Relaxed crystal structures

AgInAl4Te8 (C2), relaxed in r2SCAN+rVV10:
{"group": "C2", "cell": {"a": 8.695, "b": 11.82, "c": 8.694, "beta": 90.23}, "sites": [["Ag", "2a", 0, 0, 0], ["In", "2b", 0, 0.5066, 0.5], ["Al", "2a", 0, 0.5156, 0], ["Al", "2b", 0, 0.9905, 0.5], ["Al", "4c", 0.2397, 0.7537, 0.2458], ["Te", "4c", 0.007, 0.3678, 0.2355], ["Te", "4c", 0.0167, 0.8642, 0.7416], ["Te", "4c", 0.2315, 0.1399, 0.4889], ["Te", "4c", 0.2447, 0.6399, 0.9903]]}

Tl2InGaTe4 (I-42m), relaxed in r2SCAN+rVV10:
{"group": "I-42m", "cell": {"a": 8.494, "c": 7.043}, "sites": [["Tl", "4c", 0, 0.5, 0], ["In", "2a", 0, 0, 0], ["Ga", "2b", 0, 0, 0.5], ["Te", "8i", 0.1743, 0.1743, 0.2669]]}

InSbSi2Te6 (R3), relaxed in r2SCAN+rVV10:
{"group": "R3", "cell": {"a": 7.115, "c": 21.713}, "sites": [["In", "3a", 0, 0, 0.3333], ["Sb", "3a", 0, 0, 0.6672], ["Si", "3a", 0, 0, 0.0537], ["Si", "3a", 0, 0, 0.9471], ["Te", "9b", 0.3317, 0.9907, 0.0895], ["Te", "9b", 0.6598, 0.9918, 0.9111]]}

Tl2InGaTe4 (P4/nbm), relaxed in r2SCAN+rVV10:
{"group": "P4/nbm", "origin": 1, "cell": {"a": 8.496, "c": 7.052}, "sites": [["Tl", "2a", 0, 0, 0], ["Tl", "2b", 0, 0, 0.5], ["In", "2c", 0, 0.5, 0], ["Ga", "2d", 0, 0.5, 0.5], ["Te", "8m", 0.1742, 0.6742, 0.2647]]}

Tl2InAlTe4 (P4/nbm), relaxed in r2SCAN+rVV10:
{"group": "P4/nbm", "origin": 1, "cell": {"a": 8.528, "c": 7.041}, "sites": [["Tl", "2a", 0, 0, 0], ["Tl", "2b", 0, 0, 0.5], ["In", "2c", 0, 0.5, 0], ["Al", "2d", 0, 0.5, 0.5], ["Te", "8m", 0.1733, 0.6733, 0.2654]]}

Tl2InGaTe4 (P42/mcm), relaxed in r2SCAN+rVV10:
{"group": "P4_2/mcm", "cell": {"a": 8.507, "c": 7.011}, "sites": [["Tl", "4e", 0, 0.5, 0.25], ["In", "2b", 0, 0, 0.25], ["Ga", "2d", 0.5, 0.5, 0.25], ["Te", "4i", 0.1832, 0.1832, 0], ["Te", "4j", 0.3335, 0.3335, 0.5]]}

Tl2InGaTe4 (C2/c), relaxed in r2SCAN+rVV10:
{"group": "C2/c", "cell": {"a": 11.896, "b": 11.85, "c": 16.309, "beta": 106.42}, "sites": [["Tl", "8f", 0.4149, 0.243, 0.1115], ["Tl", "8f", 0.191, 0.0038, 0.628], ["In", "8f", 0.4066, 0.16, 0.8409], ["Ga", "8f", 0.1551, 0.0927, 0.3563], ["Te", "4e", 0, 0.9632, 0.25], ["Te", "4e", 0, 0.4954, 0.25], ["Te", "8f", 0.1966, 0.4512, 0.0465], ["Te", "8f", 0.2715, 0.2211, 0.2783], ["Te", "8f", 0.4416, 0.3009, 0.5416]]}
